Relaxed structures from a DFT study of MeSO3H adsorbed on bare RuO2(110)

They can include metastable forms and reference structures, such as a clean host or a free molecule. Learned potentials proposed many of the starting structures, and made any amorphous part.

A slab (CH4O75Ru36S, net moment 9.3 μB), relaxed in r2SCAN+rVV10 with the first 36 atoms held:
117
Lattice="11.253 0 0 -4.1649 10.4539 0 0 0 30" pbc="T T F"
O 0 0 5
O 8.683 1.742 5
O 6.114 3.484 5
O 3.544 5.227 5
O 0.975 6.969 5
O -1.594 8.711 5
O 2.367 0.725 6.229
Ru 4.341 0.871 6.229
Ru 9.967 0.871 6.229
O 6.316 1.017 6.229
O -0.202 2.467 6.229
Ru 1.772 2.613 6.229
Ru 7.398 2.613 6.229
O 3.747 2.759 6.229
O 8.481 4.21 6.229
Ru -0.797 4.356 6.229
Ru 4.829 4.356 6.229
O 1.177 4.501 6.229
O 5.911 5.952 6.229
Ru 2.26 6.098 6.229
Ru 7.886 6.098 6.229
O -1.392 6.244 6.229
O 3.342 7.694 6.229
Ru -0.31 7.84 6.229
Ru 5.316 7.84 6.229
O 7.29 7.986 6.229
O 0.773 9.436 6.229
Ru -2.879 9.582 6.229
Ru 2.747 9.582 6.229
O 4.721 9.728 6.229
O 0 0 7.457
O 8.683 1.742 7.457
O 6.114 3.484 7.457
O 3.544 5.227 7.457
O 0.975 6.969 7.457
O -1.594 8.711 7.457
O 4.342 0.87 8.108
O 1.774 2.617 8.102
O -0.794 4.36 8.101
O 7.889 6.1 8.101
O 5.317 7.836 8.1
O 2.742 9.583 8.106
Ru 5.625 -0.001 9.342
Ru 3.063 1.74 9.333
Ru 0.49 3.488 9.325
Ru -2.079 5.229 9.328
Ru 6.602 6.969 9.323
Ru 4.025 8.713 9.326
Ru 11.249 0.004 9.411
O 1.972 0.149 9.376
O 6.711 1.594 9.377
Ru 8.686 1.744 9.407
O -0.593 1.893 9.366
O 4.144 3.338 9.382
Ru 6.119 3.485 9.411
O 8.093 3.632 9.371
O 1.574 5.08 9.385
Ru 3.547 5.226 9.416
O 5.521 5.373 9.377
O -1.001 6.825 9.387
Ru 0.976 6.968 9.428
O 2.95 7.114 9.383
O 7.679 8.569 9.376
Ru -1.599 8.714 9.412
O 0.378 8.859 9.388
O 5.111 10.308 9.368
O 4.322 0.883 10.592
O 1.776 2.613 10.567
O -0.795 4.356 10.57
O 7.886 6.098 10.569
O 5.313 7.838 10.56
O 2.763 9.567 10.577
O 11.237 0.019 11.336
O 8.706 1.754 11.33
O 6.137 3.497 11.332
O 0.972 6.946 11.347
O -1.632 8.726 11.339
O 3.568 5.219 11.358
Ru 1.789 2.609 12.418
Ru -0.787 4.359 12.422
Ru 7.885 6.103 12.42
Ru 5.308 7.841 12.411
Ru 4.359 0.851 12.48
O 6.32 1.01 12.466
O 0.769 9.416 12.468
Ru 2.738 9.589 12.46
O 2.376 0.744 12.624
O -0.178 2.494 12.634
Ru 7.409 2.608 12.642
O 3.75 2.73 12.621
O 8.507 4.236 12.636
O 1.185 4.489 12.605
O 5.93 5.97 12.629
Ru 2.296 6.08 12.614
O -1.402 6.238 12.597
O 3.344 7.698 12.596
Ru -0.346 7.857 12.581
O 7.263 7.974 12.618
O 4.708 9.71 12.603
Ru 9.963 0.874 12.671
Ru 4.853 4.333 12.679
Ru -2.906 9.605 12.672
O -1.64 8.734 13.734
O 11.227 0.015 13.804
O 8.676 1.743 13.789
O 6.148 3.457 13.792
O 3.593 5.198 13.762
O 0.933 6.949 13.874
O 2.576 9.776 14.528
O 4.621 0.662 14.566
H 1.129 7.431 14.694
S 1.367 10.196 15.311
O 0.701 9.058 15.886
H 6.694 1.604 16.101
C 6.194 0.764 16.579
H 6.894 0.164 17.157
H 5.364 1.1 17.197

A slab (CH4O75Ru36S, net moment 9.3 μB), relaxed in r2SCAN+rVV10 with the first 36 atoms held:
117
Lattice="11.253 0 0 -4.1649 10.4539 0 0 0 30" pbc="T T F"
O 0 0 5
O 8.683 1.742 5
O 6.114 3.484 5
O 3.544 5.227 5
O 0.975 6.969 5
O -1.594 8.711 5
O 2.367 0.725 6.229
Ru 4.341 0.871 6.229
Ru 9.967 0.871 6.229
O 6.316 1.017 6.229
O -0.202 2.467 6.229
Ru 1.772 2.613 6.229
Ru 7.398 2.613 6.229
O 3.747 2.759 6.229
O 8.481 4.21 6.229
Ru -0.797 4.356 6.229
Ru 4.829 4.356 6.229
O 1.177 4.501 6.229
O 5.911 5.952 6.229
Ru 2.26 6.098 6.229
Ru 7.886 6.098 6.229
O -1.392 6.244 6.229
O 3.342 7.694 6.229
Ru -0.31 7.84 6.229
Ru 5.316 7.84 6.229
O 7.29 7.986 6.229
O 0.773 9.436 6.229
Ru -2.879 9.582 6.229
Ru 2.747 9.582 6.229
O 4.721 9.728 6.229
O 0 0 7.457
O 8.683 1.742 7.457
O 6.114 3.484 7.457
O 3.544 5.227 7.457
O 0.975 6.969 7.457
O -1.594 8.711 7.457
O 4.345 0.876 8.101
O 1.776 2.617 8.102
O -0.798 4.356 8.108
O 7.888 6.093 8.105
O 5.313 7.84 8.1
O 2.748 9.587 8.101
Ru 5.629 0.004 9.328
Ru 3.06 1.746 9.325
Ru 0.484 3.49 9.332
Ru -2.082 5.225 9.342
Ru 6.606 6.964 9.325
Ru 4.031 8.712 9.323
O 1.979 0.149 9.366
O 6.712 1.596 9.387
Ru 8.688 1.74 9.412
O -0.59 1.887 9.376
O 4.138 3.342 9.385
Ru 6.113 3.485 9.428
O 8.091 3.63 9.388
O 1.568 5.085 9.382
Ru 3.543 5.23 9.416
O 5.517 5.373 9.383
O -1.002 6.824 9.377
Ru 0.974 6.974 9.411
O 2.949 7.118 9.377
O 7.685 8.563 9.368
Ru -1.594 8.714 9.407
O 0.38 8.863 9.371
O 5.119 10.305 9.377
Ru -4.159 10.452 9.411
O 4.342 0.873 10.57
O 1.772 2.617 10.567
O -0.778 4.342 10.591
O 7.866 6.108 10.576
O 5.317 7.837 10.56
O 2.747 9.583 10.569
O 8.711 1.714 11.339
O 6.094 3.474 11.347
O 0.978 6.996 11.332
O -1.592 8.738 11.33
O -4.139 10.446 11.336
O 3.529 5.246 11.358
Ru 4.342 0.883 12.422
Ru 1.763 2.628 12.418
Ru 5.322 7.834 12.411
Ru 2.753 9.584 12.421
O 8.465 4.2 12.468
Ru -0.821 4.364 12.479
Ru 7.896 6.093 12.46
O -1.399 6.245 12.464
O 2.384 0.758 12.634
O 6.315 1.006 12.597
O -0.187 2.483 12.623
Ru 7.429 2.587 12.581
O 3.734 2.763 12.606
Ru 4.8 4.384 12.614
O 1.15 4.495 12.621
O 5.915 5.956 12.596
O 3.353 7.719 12.629
Ru -0.318 7.848 12.642
O 7.279 7.968 12.602
O 0.788 9.471 12.637
O 4.721 9.699 12.618
Ru 10 0.856 12.673
Ru 2.231 6.113 12.679
Ru -2.874 9.58 12.671
O 8.723 1.71 13.735
O 3.501 5.262 13.763
O 0.937 6.991 13.792
O -1.591 8.705 13.788
O -4.14 10.435 13.804
O 6.114 3.441 13.875
O 8.132 6.013 14.526
O -1.092 4.54 14.564
H 6.489 3.803 14.694
S 8.972 5.048 15.31
O 8.162 4.011 15.89
H -0.985 6.825 16.085
C -1.574 6.048 16.57
H -0.947 5.407 17.187
H -2.388 6.476 17.151

A slab (CH4O75Ru36S, net moment 9.3 μB), relaxed in r2SCAN+rVV10 with the first 36 atoms held:
117
Lattice="11.253 0 0 -4.1649 10.4539 0 0 0 30" pbc="T T F"
O 0 0 5
O 8.683 1.742 5
O 6.114 3.484 5
O 3.544 5.227 5
O 0.975 6.969 5
O -1.594 8.711 5
O 2.367 0.725 6.229
Ru 4.341 0.871 6.229
Ru 9.967 0.871 6.229
O 6.316 1.017 6.229
O -0.202 2.467 6.229
Ru 1.772 2.613 6.229
Ru 7.398 2.613 6.229
O 3.747 2.759 6.229
O 8.481 4.21 6.229
Ru -0.797 4.356 6.229
Ru 4.829 4.356 6.229
O 1.177 4.501 6.229
O 5.911 5.952 6.229
Ru 2.26 6.098 6.229
Ru 7.886 6.098 6.229
O -1.392 6.244 6.229
O 3.342 7.694 6.229
Ru -0.31 7.84 6.229
Ru 5.316 7.84 6.229
O 7.29 7.986 6.229
O 0.773 9.436 6.229
Ru -2.879 9.582 6.229
Ru 2.747 9.582 6.229
O 4.721 9.728 6.229
O 0 0 7.457
O 8.683 1.742 7.457
O 6.114 3.484 7.457
O 3.544 5.227 7.457
O 0.975 6.969 7.457
O -1.594 8.711 7.457
O 4.338 0.866 8.101
O 1.771 2.609 8.102
O -0.797 4.357 8.108
O 7.891 6.098 8.106
O 5.315 7.844 8.1
O 2.744 9.581 8.101
Ru 3.055 1.739 9.325
Ru 0.482 3.487 9.333
Ru -2.08 5.228 9.342
Ru 6.608 6.967 9.325
Ru 4.031 8.712 9.323
Ru 1.459 10.451 9.328
Ru 11.25 0.001 9.416
O 1.971 0.147 9.384
O 6.705 1.595 9.372
Ru 8.679 1.742 9.411
O -0.599 1.889 9.382
O 4.138 3.334 9.367
Ru 6.112 3.483 9.407
O 8.087 3.633 9.377
O 1.573 5.077 9.376
Ru 3.548 5.223 9.411
O 5.522 5.373 9.368
O -0.998 6.822 9.388
Ru 0.979 6.966 9.412
O 2.954 7.112 9.377
O 7.683 8.567 9.383
Ru -1.595 8.712 9.428
O 0.381 8.855 9.387
O 5.112 10.308 9.377
O 4.34 0.87 10.57
O 1.769 2.613 10.567
O -0.777 4.344 10.591
O 7.87 6.114 10.576
O 5.32 7.842 10.56
O 2.747 9.583 10.569
O 8.661 1.731 11.332
O 6.092 3.474 11.33
O 3.561 5.208 11.336
O 1.013 6.955 11.339
O -1.592 8.735 11.347
O 11.23 0.009 11.358
Ru 4.332 0.868 12.422
Ru 1.757 2.618 12.418
Ru 5.325 7.84 12.411
Ru 2.748 9.578 12.42
O 8.478 4.217 12.465
Ru -0.813 4.377 12.479
Ru 7.896 6.092 12.46
O -1.389 6.264 12.467
O 2.36 0.738 12.606
O 6.292 0.991 12.637
O -0.205 2.497 12.621
Ru 7.39 2.62 12.642
O 3.723 2.733 12.634
O 1.169 4.483 12.623
O 5.925 5.971 12.603
O 3.371 7.708 12.618
Ru -0.273 7.824 12.581
O 7.29 7.983 12.596
O 0.783 9.443 12.597
Ru -2.916 9.601 12.614
O 4.703 9.711 12.629
Ru 9.945 0.894 12.679
Ru 4.835 4.354 12.671
Ru 2.287 6.076 12.673
O 1.021 6.946 13.734
O 11.205 0.029 13.762
O 8.65 1.77 13.792
O 6.122 3.485 13.789
O 3.571 5.213 13.804
O -1.554 8.731 13.874
O 8.058 5.905 14.527
O -1.075 4.564 14.565
H -1.75 8.251 14.696
S -1.986 5.483 15.311
O -1.321 6.62 15.888
H 8.099 3.621 16.089
C 8.599 4.458 16.573
H 9.427 4.118 17.192
H 7.898 5.056 17.151

A slab (CH4O75Ru36S, net moment 9.3 μB), relaxed in r2SCAN+rVV10 with the first 36 atoms held:
117
Lattice="11.253 0 0 -4.1649 10.4539 0 0 0 30" pbc="T T F"
O 0 0 5
O 8.683 1.742 5
O 6.114 3.484 5
O 3.544 5.227 5
O 0.975 6.969 5
O -1.594 8.711 5
O 2.367 0.725 6.229
Ru 4.341 0.871 6.229
Ru 9.967 0.871 6.229
O 6.316 1.017 6.229
O -0.202 2.467 6.229
Ru 1.772 2.613 6.229
Ru 7.398 2.613 6.229
O 3.747 2.759 6.229
O 8.481 4.21 6.229
Ru -0.797 4.356 6.229
Ru 4.829 4.356 6.229
O 1.177 4.501 6.229
O 5.911 5.952 6.229
Ru 2.26 6.098 6.229
Ru 7.886 6.098 6.229
O -1.392 6.244 6.229
O 3.342 7.694 6.229
Ru -0.31 7.84 6.229
Ru 5.316 7.84 6.229
O 7.29 7.986 6.229
O 0.773 9.436 6.229
Ru -2.879 9.582 6.229
Ru 2.747 9.582 6.229
O 4.721 9.728 6.229
O 0 0 7.457
O 8.683 1.742 7.457
O 6.114 3.484 7.457
O 3.544 5.227 7.457
O 0.975 6.969 7.457
O -1.594 8.711 7.457
O 4.342 0.873 8.101
O 1.773 2.613 8.102
O -0.799 4.351 8.102
O 7.88 6.094 8.108
O 5.316 7.835 8.108
O 2.746 9.584 8.101
Ru 5.627 0.001 9.325
Ru 3.058 1.743 9.329
Ru 0.487 3.483 9.326
Ru 9.163 5.227 9.332
Ru 6.599 6.967 9.344
Ru 4.037 8.707 9.33
O 1.978 0.145 9.376
O 6.711 1.593 9.379
Ru 8.686 1.739 9.411
O -0.593 1.886 9.38
O 4.136 3.338 9.382
Ru 6.112 3.482 9.423
O 8.088 3.628 9.386
O 1.563 5.082 9.373
Ru 3.538 5.227 9.411
O 5.516 5.372 9.392
O -1.003 6.821 9.367
Ru 0.97 6.97 9.412
O 2.945 7.116 9.38
O 7.684 8.561 9.373
Ru -1.594 8.709 9.41
O 0.38 8.859 9.372
O 5.117 10.305 9.374
Ru -4.161 10.451 9.41
O 4.343 0.872 10.571
O 1.774 2.614 10.573
O -0.801 4.356 10.566
O 7.911 6.095 10.589
O 5.3 7.857 10.587
O 2.749 9.583 10.565
O 8.702 1.72 11.345
O 6.102 3.451 11.34
O 3.493 5.224 11.34
O 0.95 6.97 11.337
O -1.584 8.707 11.333
O -4.147 10.45 11.33
Ru 4.342 0.864 12.423
Ru 1.768 2.612 12.426
Ru -0.814 4.349 12.417
O 5.887 5.934 12.425
Ru 2.752 9.572 12.416
Ru 7.856 6.093 12.476
Ru 5.32 7.82 12.476
O 7.286 7.968 12.513
O 2.385 0.742 12.629
O 6.311 0.999 12.613
O -0.187 2.479 12.618
Ru 7.429 2.581 12.596
O 3.74 2.744 12.628
O 8.473 4.202 12.581
Ru 4.791 4.37 12.573
O 1.143 4.481 12.632
O -1.425 6.215 12.639
O 3.339 7.709 12.606
O 0.787 9.452 12.624
O 4.715 9.698 12.618
Ru 9.989 0.842 12.671
Ru 2.227 6.113 12.675
Ru -0.325 7.831 12.674
Ru -2.876 9.57 12.652
O 8.726 1.716 13.749
O 3.506 5.252 13.744
O 0.95 6.979 13.806
O -1.601 8.704 13.785
O -4.138 10.434 13.783
O 6.127 3.505 13.892
H 6.583 4.155 14.448
O 5.505 7.63 14.541
O 7.463 6.07 14.563
S 6.627 7.055 15.35
H 5.123 5.354 15.963
O 7.408 8.032 16.033
C 5.782 6.029 16.509
H 6.527 5.491 17.091
H 5.198 6.687 17.149

A slab (CH4O75Ru36S, net moment 9.5 μB), relaxed in r2SCAN+rVV10 with the first 36 atoms held:
117
Lattice="11.253 0 0 -4.1649 10.4539 0 0 0 30" pbc="T T F"
O 0 0 5
O 8.683 1.742 5
O 6.114 3.484 5
O 3.544 5.227 5
O 0.975 6.969 5
O -1.594 8.711 5
O 2.367 0.725 6.229
Ru 4.341 0.871 6.229
Ru 9.967 0.871 6.229
O 6.316 1.017 6.229
O -0.202 2.467 6.229
Ru 1.772 2.613 6.229
Ru 7.398 2.613 6.229
O 3.747 2.759 6.229
O 8.481 4.21 6.229
Ru -0.797 4.356 6.229
Ru 4.829 4.356 6.229
O 1.177 4.501 6.229
O 5.911 5.952 6.229
Ru 2.26 6.098 6.229
Ru 7.886 6.098 6.229
O -1.392 6.244 6.229
O 3.342 7.694 6.229
Ru -0.31 7.84 6.229
Ru 5.316 7.84 6.229
O 7.29 7.986 6.229
O 0.773 9.436 6.229
Ru -2.879 9.582 6.229
Ru 2.747 9.582 6.229
O 4.721 9.728 6.229
O 0 0 7.457
O 8.683 1.742 7.457
O 6.114 3.484 7.457
O 3.544 5.227 7.457
O 0.975 6.969 7.457
O -1.594 8.711 7.457
O 4.343 0.868 8.103
O 1.774 2.617 8.1
O -0.794 4.361 8.101
O 7.889 6.102 8.101
O 5.313 7.842 8.107
O 2.746 9.579 8.106
Ru 3.058 1.743 9.32
Ru 0.49 3.488 9.327
Ru -2.08 5.231 9.325
Ru 6.6 6.972 9.326
Ru 4.021 8.716 9.344
Ru 1.472 10.445 9.336
Ru -0.003 0.004 9.412
O 1.972 0.149 9.376
O 6.712 1.593 9.373
Ru 8.685 1.745 9.41
O -0.594 1.893 9.371
O 4.144 3.337 9.377
Ru 6.119 3.483 9.411
O 8.092 3.634 9.369
O 1.574 5.08 9.386
Ru 3.549 5.226 9.414
O 5.524 5.372 9.375
O -1.002 6.827 9.384
Ru 0.974 6.97 9.425
O 2.95 7.115 9.388
O 7.682 8.57 9.38
Ru -1.597 8.715 9.416
O 0.38 8.857 9.385
O 5.11 10.309 9.377
O 4.34 0.87 10.557
O 1.773 2.613 10.567
O -0.796 4.357 10.568
O 7.887 6.101 10.565
O 5.321 7.838 10.57
O 2.741 9.585 10.603
O -0.008 0.018 11.334
O 8.689 1.757 11.332
O 6.133 3.48 11.334
O 3.576 5.214 11.342
O 0.963 6.961 11.342
O -1.611 8.734 11.351
Ru 4.343 0.87 12.404
Ru 1.778 2.616 12.418
Ru -0.79 4.364 12.42
Ru 7.892 6.103 12.418
Ru 5.309 7.842 12.427
O 3.337 7.695 12.545
Ru 2.746 9.584 12.516
O 2.376 0.749 12.623
O 6.294 1.011 12.576
O -0.184 2.498 12.629
O 3.745 2.736 12.616
O 8.505 4.237 12.631
O 1.181 4.492 12.589
O 5.939 5.967 12.611
Ru 2.284 6.082 12.592
O -1.397 6.243 12.597
Ru -0.333 7.865 12.608
O 7.271 7.972 12.61
O 0.763 9.449 12.572
O 4.714 9.715 12.553
Ru 9.959 0.878 12.656
Ru 7.402 2.61 12.667
Ru 4.859 4.343 12.672
Ru -2.905 9.598 12.673
O 3.596 5.217 13.743
O -1.638 8.737 13.748
O 11.221 0.012 13.794
O 8.684 1.742 13.782
O 6.141 3.479 13.797
O 0.962 6.933 13.851
O 2.755 9.68 14.529
H 4.678 7.35 14.575
H 1.352 7.299 14.695
H 5.48 8.995 14.919
C 4.832 8.19 15.273
S 3.232 8.854 15.712
O 2.35 7.708 15.886
H 5.254 7.762 16.183
O 3.43 9.704 16.84

A slab (CH4O75Ru36S, net moment 9.3 μB), relaxed in r2SCAN+rVV10 with the first 36 atoms held:
117
Lattice="11.253 0 0 -4.1649 10.4539 0 0 0 30" pbc="T T F"
O 0 0 5
O 8.683 1.742 5
O 6.114 3.484 5
O 3.544 5.227 5
O 0.975 6.969 5
O -1.594 8.711 5
O 2.367 0.725 6.229
Ru 4.341 0.871 6.229
Ru 9.967 0.871 6.229
O 6.316 1.017 6.229
O -0.202 2.467 6.229
Ru 1.772 2.613 6.229
Ru 7.398 2.613 6.229
O 3.747 2.759 6.229
O 8.481 4.21 6.229
Ru -0.797 4.356 6.229
Ru 4.829 4.356 6.229
O 1.177 4.501 6.229
O 5.911 5.952 6.229
Ru 2.26 6.098 6.229
Ru 7.886 6.098 6.229
O -1.392 6.244 6.229
O 3.342 7.694 6.229
Ru -0.31 7.84 6.229
Ru 5.316 7.84 6.229
O 7.29 7.986 6.229
O 0.773 9.436 6.229
Ru -2.879 9.582 6.229
Ru 2.747 9.582 6.229
O 4.721 9.728 6.229
O 0 0 7.457
O 8.683 1.742 7.457
O 6.114 3.484 7.457
O 3.544 5.227 7.457
O 0.975 6.969 7.457
O -1.594 8.711 7.457
O 4.345 0.876 8.101
O 1.776 2.617 8.102
O -0.798 4.356 8.108
O 7.888 6.094 8.106
O 5.312 7.84 8.1
O 2.748 9.587 8.101
Ru 5.629 0.004 9.328
Ru 3.06 1.746 9.325
Ru 0.483 3.49 9.332
Ru -2.082 5.225 9.342
Ru 6.606 6.964 9.325
Ru 4.031 8.713 9.323
O 1.979 0.149 9.366
O 6.712 1.596 9.387
Ru 8.688 1.74 9.412
O -0.59 1.887 9.376
O 4.138 3.342 9.385
Ru 6.113 3.486 9.428
O 8.091 3.63 9.388
O 1.568 5.085 9.382
Ru 3.543 5.23 9.416
O 5.517 5.374 9.382
O -1.002 6.824 9.377
Ru 0.974 6.974 9.411
O 2.949 7.118 9.377
O 7.685 8.563 9.368
Ru -1.594 8.715 9.407
O 0.38 8.863 9.371
O 5.119 10.305 9.377
Ru -4.159 10.452 9.411
O 4.342 0.874 10.57
O 1.772 2.617 10.567
O -0.779 4.342 10.591
O 7.866 6.108 10.577
O 5.316 7.837 10.56
O 2.747 9.583 10.569
O 8.712 1.714 11.339
O 6.094 3.475 11.346
O 0.978 6.996 11.332
O -1.592 8.738 11.33
O -4.14 10.447 11.336
O 3.529 5.247 11.358
Ru 4.342 0.883 12.422
Ru 1.763 2.628 12.418
Ru 5.321 7.834 12.411
Ru 2.753 9.585 12.421
O 8.465 4.201 12.469
Ru -0.821 4.365 12.479
Ru 7.896 6.093 12.46
O -1.399 6.246 12.464
O 2.384 0.758 12.634
O 6.315 1.007 12.597
O -0.187 2.484 12.624
Ru 7.428 2.587 12.581
O 3.733 2.763 12.605
Ru 4.8 4.384 12.613
O 1.15 4.495 12.621
O 5.915 5.956 12.596
O 3.353 7.72 12.629
Ru -0.318 7.848 12.642
O 7.279 7.968 12.602
O 0.788 9.471 12.636
O 4.721 9.699 12.618
Ru 10 0.856 12.673
Ru 2.231 6.113 12.679
Ru -2.875 9.58 12.671
O 8.723 1.71 13.735
O 3.501 5.263 13.762
O 0.938 6.992 13.792
O -1.591 8.706 13.789
O -4.14 10.436 13.805
O 6.113 3.441 13.875
O 8.13 6.014 14.528
O -1.09 4.544 14.564
H 6.49 3.806 14.693
S 8.972 5.048 15.31
O 8.163 4.007 15.887
H -0.998 6.831 16.086
C -1.576 6.047 16.573
H -0.938 5.408 17.179
H -2.389 6.464 17.162

A slab (CH4O75Ru36S, net moment 3.8 μB), relaxed in rev-vdW-DF2 with the first 36 atoms held:
117
Lattice="11.316 0 0 -4.1882 10.5124 0 0 0 30.168" pbc="T T F"
O 0 0 5.028
O 8.732 1.752 5.028
O 6.148 3.503 5.028
O 3.564 5.256 5.028
O 0.981 7.008 5.028
O -1.603 8.76 5.028
O 2.38 0.729 6.264
Ru 4.365 0.876 6.264
Ru 10.023 0.876 6.264
O 6.351 1.023 6.264
O -0.203 2.481 6.264
Ru 1.782 2.628 6.264
Ru 7.439 2.628 6.264
O 3.768 2.775 6.264
O 8.528 4.234 6.264
Ru -0.802 4.38 6.264
Ru 4.856 4.38 6.264
O 1.184 4.526 6.264
O 5.944 5.985 6.264
Ru 2.273 6.132 6.264
Ru 7.93 6.132 6.264
O -1.4 6.279 6.264
O 3.361 7.737 6.264
Ru -0.312 7.884 6.264
Ru 5.346 7.884 6.264
O 7.331 8.031 6.264
O 0.777 9.489 6.264
Ru -2.895 9.636 6.264
Ru 2.762 9.636 6.264
O 4.747 9.783 6.264
O 0 0 7.499
O 8.732 1.752 7.499
O 6.148 3.503 7.499
O 3.564 5.256 7.499
O 0.981 7.008 7.499
O -1.603 8.76 7.499
O 4.368 0.878 8.166
O 1.783 2.63 8.161
O -0.798 4.383 8.159
O 7.932 6.133 8.158
O 5.35 7.884 8.159
O 2.76 9.639 8.163
Ru 0 0.003 9.448
Ru 5.657 0 9.386
O 1.982 0.141 9.425
O 6.754 1.613 9.432
Ru 3.081 1.75 9.382
O -0.602 1.895 9.422
O 4.167 3.367 9.432
Ru 0.493 3.506 9.375
Ru 6.15 3.508 9.445
O 8.132 3.644 9.426
O 1.585 5.117 9.432
Ru -2.091 5.258 9.377
O 5.544 5.399 9.425
O -0.998 6.869 9.434
Ru 6.639 7.009 9.372
O 2.961 7.149 9.429
O 7.732 8.623 9.427
Ru 4.049 8.765 9.374
O 0.378 8.899 9.432
O 5.147 10.375 9.426
Ru 8.735 1.754 9.458
Ru 3.564 5.258 9.461
Ru 0.982 7.007 9.455
Ru -1.604 8.761 9.453
O 4.349 0.882 10.624
O 1.79 2.631 10.604
O -0.801 4.379 10.606
O 7.934 6.136 10.603
O 5.339 7.883 10.598
O 2.775 9.623 10.611
O -0.002 0.017 11.38
O 8.758 1.761 11.388
O 6.16 3.525 11.371
O 3.579 5.254 11.41
O 0.986 6.994 11.393
O -1.629 8.775 11.389
Ru 4.393 0.856 12.53
O 6.352 1.031 12.496
Ru 1.802 2.631 12.484
Ru -0.79 4.384 12.48
Ru 7.935 6.142 12.478
Ru 5.339 7.893 12.477
O 0.791 9.476 12.522
Ru 2.757 9.66 12.512
O 2.407 0.761 12.641
O -0.165 2.509 12.644
O 3.77 2.74 12.634
O 8.547 4.269 12.632
O 1.185 4.514 12.625
O 5.966 6.017 12.639
O -1.404 6.264 12.61
O 3.367 7.771 12.626
Ru -0.327 7.893 12.645
O 7.305 8.018 12.628
O 4.739 9.763 12.614
Ru 10.035 0.875 12.7
Ru 7.427 2.647 12.672
Ru 4.89 4.357 12.706
Ru 2.297 6.134 12.678
Ru -2.912 9.663 12.699
O 8.732 1.771 13.738
O 3.586 5.246 13.745
O -1.62 8.758 13.723
O -0.002 0.002 13.838
O 6.163 3.502 13.86
O 0.927 6.976 13.983
O 4.65 0.679 14.641
O 2.641 9.892 14.599
H 1.149 7.523 14.771
S 1.404 10.28 15.382
O 0.759 9.109 15.952
H 6.7 1.673 16.196
C 6.23 0.803 16.671
H 6.959 0.215 17.241
H 5.385 1.105 17.3

A slab (CH4O75Ru36S, net moment 6.8 μB), relaxed in vdW-DF2 with the first 36 atoms held:
117
Lattice="11.6063 0 0 -4.2956 10.7821 0 0 0 30.942" pbc="T T F"
O 0 0 5.157
O 8.956 1.797 5.157
O 6.306 3.593 5.157
O 3.655 5.391 5.157
O 1.006 7.188 5.157
O -1.644 8.985 5.157
O 2.441 0.748 6.425
Ru 4.477 0.898 6.425
Ru 10.28 0.898 6.425
O 6.514 1.049 6.425
O -0.208 2.545 6.425
Ru 1.828 2.695 6.425
Ru 7.63 2.695 6.425
O 3.865 2.846 6.425
O 8.747 4.342 6.425
Ru -0.822 4.493 6.425
Ru 4.981 4.493 6.425
O 1.214 4.642 6.425
O 6.097 6.139 6.425
Ru 2.331 6.29 6.425
Ru 8.134 6.29 6.425
O -1.436 6.44 6.425
O 3.447 7.936 6.425
Ru -0.32 8.086 6.425
Ru 5.483 8.086 6.425
O 7.519 8.237 6.425
O 0.797 9.732 6.425
Ru -2.969 9.883 6.425
Ru 2.833 9.883 6.425
O 4.869 10.034 6.425
O 0 0 7.691
O 8.956 1.797 7.691
O 6.306 3.593 7.691
O 3.655 5.391 7.691
O 1.006 7.188 7.691
O -1.644 8.985 7.691
O 4.479 0.899 8.377
O 1.83 2.699 8.371
O -0.819 4.496 8.369
O 8.136 6.292 8.369
O 5.486 8.084 8.369
O 2.831 9.886 8.375
Ru 5.803 0 9.634
Ru 3.161 1.794 9.629
Ru 0.506 3.596 9.62
Ru -2.145 5.393 9.623
Ru 6.809 7.189 9.617
Ru 4.152 8.99 9.623
Ru 0 0.003 9.695
O 2.033 0.149 9.667
O 6.925 1.652 9.675
Ru 8.96 1.799 9.695
O -0.614 1.946 9.663
O 4.275 3.449 9.673
Ru 6.308 3.597 9.695
O 8.342 3.741 9.669
O 1.624 5.246 9.677
Ru 3.658 5.392 9.699
O 5.69 5.539 9.667
O -1.026 7.043 9.679
Ru 1.007 7.188 9.708
O 3.038 7.335 9.675
O 7.926 8.842 9.667
Ru -1.647 8.987 9.692
O 0.39 9.131 9.678
O 5.277 10.637 9.668
O 4.46 0.909 10.909
O 1.835 2.697 10.888
O -0.82 4.493 10.889
O 8.136 6.292 10.887
O 5.476 8.086 10.882
O 2.848 9.868 10.897
O 0 0.013 11.672
O 8.98 1.809 11.669
O 6.314 3.616 11.667
O 3.678 5.386 11.689
O 1.008 7.173 11.692
O -1.676 9.002 11.67
O 6.518 1.05 12.83
Ru 1.846 2.697 12.809
Ru -0.809 4.5 12.806
Ru 8.136 6.299 12.807
Ru 5.475 8.095 12.803
O 0.799 9.717 12.844
Ru 2.822 9.899 12.842
Ru 4.505 0.88 12.861
O -1.442 6.433 12.945
O 2.467 0.78 12.98
Ru 10.283 0.9 13.036
O -0.173 2.577 12.985
Ru 7.638 2.697 12.996
O 3.858 2.814 12.978
O 8.772 4.375 12.975
Ru 4.998 4.48 13.046
O 1.22 4.633 12.957
O 6.116 6.176 12.984
Ru 2.366 6.28 12.999
O 3.451 7.956 12.957
Ru -0.353 8.107 12.967
O 7.492 8.22 12.97
Ru -2.982 9.908 13.037
O 4.857 10.01 12.958
O 8.958 1.804 14.131
O 3.683 5.376 14.131
O -1.672 8.992 14.097
O -0.003 0.005 14.172
O 6.321 3.589 14.154
O 0.953 7.159 14.316
O 4.783 0.692 15.024
O 2.664 10.112 14.981
H 1.188 7.662 15.121
S 1.442 10.564 15.789
O 0.784 9.425 16.427
H 6.929 1.7 16.511
C 6.446 0.877 17.034
H 7.162 0.297 17.611
H 5.628 1.231 17.657
